Relaxed structures from a DFT study of N(CH3)2 adsorbed on Si-terminated C54-TiSi2(111)

They can include metastable forms and reference structures, such as a clean host or a free molecule. Learned potentials proposed many of the starting structures, and made any amorphous part.

A slab (C2H6NSi48Ti24), relaxed in rev-vdW-DF2 with the first 30 atoms held:
81
Lattice="11.8869 0 0 -3.2621 11.4608 0 0 0 22.5" pbc="T T F"
Si 0.07 2.651 6
Si 6.014 2.651 6
Si 2.945 6.471 6
Si 8.889 6.471 6
Si -0.123 10.292 6
Si 5.82 10.292 6
Si 3.042 1.896 6.934
Si 8.986 1.896 6.934
Si -0.026 5.716 6.934
Si 5.917 5.716 6.934
Si 2.849 9.536 6.934
Si 8.792 9.536 6.934
Ti 5.072 0.384 7.256
Ti 11.016 0.384 7.256
Ti 2.004 4.204 7.256
Ti 7.947 4.204 7.256
Ti -1.065 8.024 7.256
Ti 4.879 8.024 7.256
Ti -0.968 3.448 8.19
Ti 4.975 3.448 8.19
Ti 1.907 7.269 8.19
Ti 7.85 7.269 8.19
Ti -1.162 11.089 8.19
Ti 4.782 11.089 8.19
Si 1.062 1.936 8.512
Si 7.005 1.936 8.512
Si 3.937 5.757 8.512
Si 9.88 5.757 8.512
Si 0.868 9.577 8.512
Si 6.812 9.577 8.512
Si 0.921 5.015 9.448
Si 3.995 1.21 9.457
Si 9.941 1.201 9.455
Si 6.874 5.037 9.457
Si -2.141 8.848 9.459
Si 3.801 8.854 9.457
Si 8.867 3.447 9.731
Si 2.914 3.453 9.723
Si -0.147 7.265 9.721
Si 5.782 7.281 9.74
Si 2.723 11.097 9.72
Si 8.674 11.091 9.731
Si 5.9 2.697 10.545
Si 8.787 6.525 10.544
Si -0.252 10.338 10.538
Si -0.062 2.685 10.552
Si 2.83 6.548 10.576
Si 5.701 10.328 10.551
Ti 1.992 1.176 11.127
Ti 7.94 1.181 11.115
Ti -1.064 5.001 11.124
Ti 4.857 5.005 11.12
Ti 1.786 8.835 11.094
Ti 7.739 8.818 11.125
Ti 4.936 0.438 11.893
Ti 10.874 0.44 11.896
Ti 1.867 4.228 11.904
Ti 7.818 4.255 11.897
Ti -1.182 8.07 11.9
Ti 4.734 8.069 11.98
Si 3.831 2.72 12.232
Si 0.844 6.581 12.232
Si 6.731 6.559 12.176
Si 3.641 10.397 12.212
Si 9.772 2.744 12.262
Si -2.324 10.374 12.26
Si 0.22 2.592 12.92
Si 6.164 2.596 12.911
Si 3.162 6.181 12.933
Si 9.055 6.394 12.908
Si 0.009 10.258 12.896
Si 5.973 10.261 12.916
N 3.955 7.319 14.096
H 2.298 8.647 14.239
H 5.488 5.893 14.518
C 3.092 8.234 14.872
C 4.953 6.716 15.011
H 5.687 7.482 15.312
H 3.698 9.068 15.262
H 2.63 7.7 15.722
H 4.455 6.322 15.914

A slab (C2H6NSi48Ti24), relaxed in rev-vdW-DF2 with the first 30 atoms held:
81
Lattice="11.8869 0 0 -3.2621 11.4608 0 0 0 22.5" pbc="T T F"
Si 0.07 2.651 6
Si 6.014 2.651 6
Si 2.945 6.471 6
Si 8.889 6.471 6
Si -0.123 10.292 6
Si 5.82 10.292 6
Si 3.042 1.896 6.934
Si 8.986 1.896 6.934
Si -0.026 5.716 6.934
Si 5.917 5.716 6.934
Si 2.849 9.536 6.934
Si 8.792 9.536 6.934
Ti 5.072 0.384 7.256
Ti 11.016 0.384 7.256
Ti 2.004 4.204 7.256
Ti 7.947 4.204 7.256
Ti -1.065 8.024 7.256
Ti 4.879 8.024 7.256
Ti -0.968 3.448 8.19
Ti 4.975 3.448 8.19
Ti 1.907 7.269 8.19
Ti 7.85 7.269 8.19
Ti -1.162 11.089 8.19
Ti 4.782 11.089 8.19
Si 1.062 1.936 8.512
Si 7.005 1.936 8.512
Si 3.937 5.757 8.512
Si 9.88 5.757 8.512
Si 0.868 9.577 8.512
Si 6.812 9.577 8.512
Si 3.996 1.213 9.47
Si 9.936 1.213 9.452
Si 0.913 5.046 9.453
Si 6.867 5.034 9.45
Si 3.802 8.849 9.455
Si -2.144 8.854 9.455
Si 8.867 3.462 9.735
Si -0.155 7.282 9.739
Si 5.798 7.277 9.729
Si 2.724 11.09 9.728
Si 8.662 11.088 9.729
Si 2.884 3.466 9.762
Si -0.037 2.708 10.508
Si 5.928 2.71 10.504
Si 2.825 6.505 10.515
Si 8.77 6.521 10.537
Si -0.249 10.339 10.54
Si 5.7 10.336 10.536
Ti 1.989 1.186 11.113
Ti 7.933 1.172 11.104
Ti -1.083 4.992 11.136
Ti 4.875 4.995 11.132
Ti 1.792 8.814 11.127
Ti 7.742 8.827 11.12
Ti 4.936 0.438 11.895
Ti 10.856 0.46 11.884
Ti 7.783 4.293 11.879
Ti -1.233 8.101 11.895
Ti 4.75 8.109 11.88
Ti 1.869 4.269 12.027
Si 3.612 10.38 12.246
Si 9.665 2.737 12.277
Si 0.688 6.569 12.274
Si 6.664 6.581 12.272
Si -2.336 10.411 12.263
Si 3.798 2.713 12.441
Si 6.19 2.555 12.845
Si 0.066 2.685 12.851
Si 9.001 6.441 12.898
Si 2.994 6.58 12.852
Si 0.007 10.252 12.897
Si 5.951 10.259 12.898
N 3.071 3.324 13.995
H 1.969 1.521 14.279
H 4.476 4.906 14.256
C 2.452 2.312 14.868
C 3.862 4.22 14.852
H 3.221 1.836 15.505
H 1.696 2.781 15.522
H 4.541 3.631 15.497
H 3.196 4.814 15.501

A slab (C2H6NSi48Ti24), relaxed in rev-vdW-DF2 with the first 30 atoms held:
81
Lattice="11.8869 0 0 -3.2621 11.4608 0 0 0 22.5" pbc="T T F"
Si 0.07 2.651 6
Si 6.014 2.651 6
Si 2.945 6.471 6
Si 8.889 6.471 6
Si -0.123 10.292 6
Si 5.82 10.292 6
Si 3.042 1.896 6.934
Si 8.986 1.896 6.934
Si -0.026 5.716 6.934
Si 5.917 5.716 6.934
Si 2.849 9.536 6.934
Si 8.792 9.536 6.934
Ti 5.072 0.384 7.256
Ti 11.016 0.384 7.256
Ti 2.004 4.204 7.256
Ti 7.947 4.204 7.256
Ti -1.065 8.024 7.256
Ti 4.879 8.024 7.256
Ti -0.968 3.448 8.19
Ti 4.975 3.448 8.19
Ti 1.907 7.269 8.19
Ti 7.85 7.269 8.19
Ti -1.162 11.089 8.19
Ti 4.782 11.089 8.19
Si 1.062 1.936 8.512
Si 7.005 1.936 8.512
Si 3.937 5.757 8.512
Si 9.88 5.757 8.512
Si 0.868 9.577 8.512
Si 6.812 9.577 8.512
Si 3.998 1.232 9.46
Si 9.945 1.215 9.455
Si 0.922 5.031 9.451
Si 6.874 5.026 9.452
Si -2.132 8.846 9.458
Si 3.798 8.858 9.454
Si 2.912 3.461 9.701
Si 8.864 3.458 9.744
Si -0.147 7.266 9.732
Si 5.792 7.272 9.72
Si 2.71 11.117 9.738
Si 8.677 11.091 9.732
Si -0.049 2.691 10.539
Si 2.815 6.52 10.538
Si 8.773 6.507 10.545
Si -0.246 10.344 10.541
Si 5.739 10.358 10.542
Si 5.911 2.725 10.594
Ti 1.999 1.185 11.131
Ti 7.953 1.192 11.123
Ti -1.068 4.991 11.13
Ti 4.856 5.017 11.068
Ti 1.797 8.818 11.126
Ti 7.754 8.807 11.114
Ti 10.88 0.433 11.901
Ti 7.781 4.211 11.933
Ti 1.876 4.25 11.881
Ti -1.212 8.063 11.9
Ti 4.761 8.058 11.899
Ti 4.987 0.426 12.054
Si 3.698 10.346 12.123
Si 3.917 2.793 12.165
Si 6.709 6.538 12.24
Si 9.765 2.733 12.288
Si 0.76 6.553 12.254
Si -2.314 10.373 12.264
Si 0.219 2.597 12.897
Si 3.1 6.406 12.895
Si 9.036 6.37 12.906
Si 0.018 10.186 12.893
Si 6.029 10.157 12.9
Si 6.151 2.527 13.093
N 5.716 1.153 14.233
H 7.745 0.541 14.395
H 3.735 1.837 14.643
C 6.819 0.527 14.985
C 4.585 1.371 15.16
H 3.311 10.94 15.229
H 4.251 0.401 15.562
H 6.997 1.076 15.927
H 4.891 2.018 16.003

A slab (C2H6NSi48Ti24), relaxed in rev-vdW-DF2 with the first 30 atoms held:
81
Lattice="11.8869 0 0 -3.2621 11.4608 0 0 0 22.5" pbc="T T F"
Si 0.07 2.651 6
Si 6.014 2.651 6
Si 2.945 6.471 6
Si 8.889 6.471 6
Si -0.123 10.292 6
Si 5.82 10.292 6
Si 3.042 1.896 6.934
Si 8.986 1.896 6.934
Si -0.026 5.716 6.934
Si 5.917 5.716 6.934
Si 2.849 9.536 6.934
Si 8.792 9.536 6.934
Ti 5.072 0.384 7.256
Ti 11.016 0.384 7.256
Ti 2.004 4.204 7.256
Ti 7.947 4.204 7.256
Ti -1.065 8.024 7.256
Ti 4.879 8.024 7.256
Ti -0.968 3.448 8.19
Ti 4.975 3.448 8.19
Ti 1.907 7.269 8.19
Ti 7.85 7.269 8.19
Ti -1.162 11.089 8.19
Ti 4.782 11.089 8.19
Si 1.062 1.936 8.512
Si 7.005 1.936 8.512
Si 3.937 5.757 8.512
Si 9.88 5.757 8.512
Si 0.868 9.577 8.512
Si 6.812 9.577 8.512
Si 4.004 1.208 9.462
Si 9.932 1.205 9.453
Si 0.931 5.026 9.462
Si 6.876 5.033 9.458
Si -2.133 8.852 9.463
Si 3.806 8.85 9.451
Si 2.924 3.45 9.736
Si 8.866 3.454 9.734
Si -0.142 7.27 9.737
Si 5.796 7.273 9.727
Si 2.735 11.092 9.728
Si 8.667 11.091 9.733
Si -0.051 2.698 10.537
Si 5.899 2.709 10.54
Si 2.826 6.522 10.542
Si 8.771 6.527 10.543
Si -0.232 10.342 10.542
Si 5.686 10.348 10.595
Ti 1.999 1.18 11.126
Ti 7.931 1.191 11.097
Ti -1.074 5.002 11.132
Ti 4.87 5.003 11.132
Ti 1.817 8.834 11.132
Ti 7.745 8.836 11.146
Ti 4.971 0.423 11.909
Ti 10.837 0.406 11.9
Ti 1.865 4.255 11.906
Ti 7.808 4.273 11.902
Ti -1.196 8.084 11.902
Ti 4.74 8.082 11.88
Si 3.828 2.731 12.25
Si 9.748 2.73 12.261
Si 0.756 6.568 12.265
Si 6.693 6.574 12.257
Si -2.312 10.39 12.254
Si 3.779 10.4 12.268
Si 0.196 2.577 12.891
Si 6.168 2.592 12.898
Si 3.092 6.418 12.901
Si 9.027 6.427 12.904
Si 0.025 10.24 12.901
Si 6.094 10.073 13.157
N 6.293 9.821 14.861
H 4.66 8.502 15.025
H 7.956 11.109 14.971
C 5.466 8.922 15.646
C 7.339 10.476 15.628
H 6.064 8.08 16.043
H 8.001 9.732 16.109
H 6.911 11.117 16.42
H 5.008 9.451 16.502
